Relaxed crystal structures

PdGeS3 (C2/m), relaxed in r2SCAN+rVV10:
{"group": "C2/m", "cell": {"a": 14.185, "b": 3.462, "c": 9.102, "beta": 106.76}, "sites": [["Pd", "4i", 0.1137, 0, 0.4724], ["Ge", "4i", 0.4145, 0, 0.1917], ["S", "4i", 0.1289, 0, 0.9679], ["S", "4i", 0.3227, 0, 0.3543], ["S", "4i", 0.4221, 0, 0.7073]]}

HfGeS3 (Pnma), relaxed in r2SCAN+rVV10:
{"group": "Pnma", "cell": {"a": 9.286, "b": 3.609, "c": 13.72}, "sites": [["Hf", "4c", 0.1568, 0.25, 0.05], ["Ge", "4c", 0.4341, 0.75, 0.159], ["S", "4c", 0.9849, 0.75, 0.1095], ["S", "4c", 0.329, 0.75, 0.9938], ["S", "4c", 0.2779, 0.25, 0.2139]]}

HfGeS3 (P21/m), relaxed in r2SCAN+rVV10:
{"group": "P2_1/m", "cell": {"a": 5.845, "b": 3.633, "c": 10.688, "beta": 100.62}, "sites": [["Hf", "2e", 0.0451, 0.25, 0.1501], ["Ge", "2e", 0.1389, 0.75, 0.4299], ["S", "2e", 0.2608, 0.75, 0.053], ["S", "2e", 0.83, 0.75, 0.2493], ["S", "2e", 0.3499, 0.25, 0.3531]]}

HfGeS3 (P21/m), relaxed in HSE06+D3:
{"group": "P2_1/m", "cell": {"a": 5.657, "b": 3.606, "c": 10.511, "beta": 100.47}, "sites": [["Hf", "2e", 0.0445, 0.25, 0.1512], ["Ge", "2e", 0.1435, 0.75, 0.4342], ["S", "2e", 0.2697, 0.75, 0.0537], ["S", "2e", 0.8235, 0.75, 0.252], ["S", "2e", 0.3589, 0.25, 0.3557]]}

HfSiS3 (P21/m), relaxed in r2SCAN+rVV10:
{"group": "P2_1/m", "cell": {"a": 5.819, "b": 3.54, "c": 10.382, "beta": 98.65}, "sites": [["Hf", "2e", 0.0429, 0.25, 0.153], ["Si", "2e", 0.0908, 0.75, 0.4295], ["S", "2e", 0.2638, 0.75, 0.0507], ["S", "2e", 0.8123, 0.75, 0.2586], ["S", "2e", 0.3167, 0.25, 0.3659]]}

GeTaS3 (P21/m), relaxed in r2SCAN+rVV10:
{"group": "P2_1/m", "cell": {"a": 5.846, "b": 3.417, "c": 10.399, "beta": 100.61}, "sites": [["Ge", "2e", 0.1118, 0.25, 0.4227], ["Ta", "2e", 0.9614, 0.25, 0.8744], ["S", "2e", 0.2891, 0.25, 0.0558], ["S", "2e", 0.6683, 0.25, 0.6527], ["S", "2e", 0.8256, 0.25, 0.236]]}

ThGeS3 (Pnma), relaxed in r2SCAN+rVV10:
{"group": "Pnma", "cell": {"a": 10.569, "b": 4.062, "c": 12.311}, "sites": [["Th", "4c", 0.1791, 0.25, 0.0199], ["Ge", "4c", 0.4443, 0.75, 0.1479], ["S", "4c", 1.0377, 0.75, 0.1128], ["S", "4c", 0.3497, 0.75, 0.9672], ["S", "4c", 0.3186, 0.25, 0.2081]]}
